Relaxed structures: Nb3ReSe8

One point defect at a time was put into a sheet of Nb3ReSe8: Se vacancy (site 2 of 4); Se vacancy (site 3 of 4). The perfect cell has 36 atoms. Its lattice was held, and the atoms relaxed.

A neutral Se vacancy (site 2 of 4) in a sheet of Nb3ReSe8, 36-atom cell, spin-polarized, relaxed in PBEsol:
35
Lattice="0 10.0808 0 -11.6544 0 0 0 0 16.4195" pbc="T T F"
Se -7.569 0.019 6.533
Se -10.647 1.68 6.544
Se -7.569 3.341 6.533
Se -10.692 5.034 6.472
Se -4.73 4.966 6.535
Se -7.658 6.721 6.482
Se -10.692 8.407 6.472
Se -4.73 8.476 6.535
Se -2.078 0.085 6.627
Se -2.078 3.275 6.627
Se -1.999 6.721 6.579
Nb -8.722 5.044 8.129
Nb -8.722 8.397 8.129
Nb -5.618 0.12 8.222
Nb -8.595 1.68 8.195
Nb -5.618 3.24 8.222
Nb -11.652 3.373 8.195
Re -2.899 5.018 8.225
Nb -5.69 6.721 8.166
Nb -0.022 6.721 8.183
Re -2.899 8.423 8.225
Nb -11.652 10.068 8.195
Re -2.978 1.68 8.332
Se -7.638 3.393 9.838
Se -7.674 6.721 9.808
Se -1.968 6.721 9.84
Se -7.638 10.048 9.838
Se -1.947 0 9.879
Se -10.639 1.68 9.851
Se -1.947 3.361 9.879
Se -10.637 5.047 9.866
Se -4.764 5.015 9.879
Se -10.637 8.394 9.866
Se -4.764 8.426 9.879
Se -4.76 1.68 10.054

A neutral Se vacancy (site 3 of 4) in a sheet of Nb3ReSe8, 36-atom cell, spin-polarized, relaxed in PBEsol:
35
Lattice="0 10.0808 0 -11.6544 0 0 0 0 16.4195" pbc="T T F"
Se -4.702 1.68 6.511
Se -1.985 3.373 6.547
Se -10.663 4.974 6.506
Se -4.757 5.049 6.515
Se -7.738 6.721 6.54
Se -1.943 6.721 6.541
Se -4.757 8.392 6.515
Se -10.663 8.467 6.506
Se -1.985 10.068 6.547
Se -7.675 0 6.568
Se -7.675 3.36 6.568
Nb -5.655 0.02 8.214
Re -2.855 1.68 8.211
Nb -5.655 3.34 8.214
Nb -0.105 3.457 8.227
Nb -8.716 5.026 8.233
Re -2.896 5.071 8.181
Nb -11.627 6.721 8.165
Nb -5.774 6.721 8.197
Nb -8.716 8.415 8.233
Re -2.896 8.37 8.181
Nb -0.105 9.984 8.227
Nb -8.389 1.68 8.331
Se -10.585 1.68 9.508
Se -1.934 6.721 9.81
Se -4.69 1.68 9.917
Se -2.009 3.411 9.861
Se -10.713 5.06 9.913
Se -4.729 5.064 9.875
Se -7.708 6.721 9.895
Se -10.713 8.381 9.913
Se -4.729 8.377 9.875
Se -2.009 10.03 9.861
Se -7.593 3.426 9.953
Se -7.593 10.015 9.953
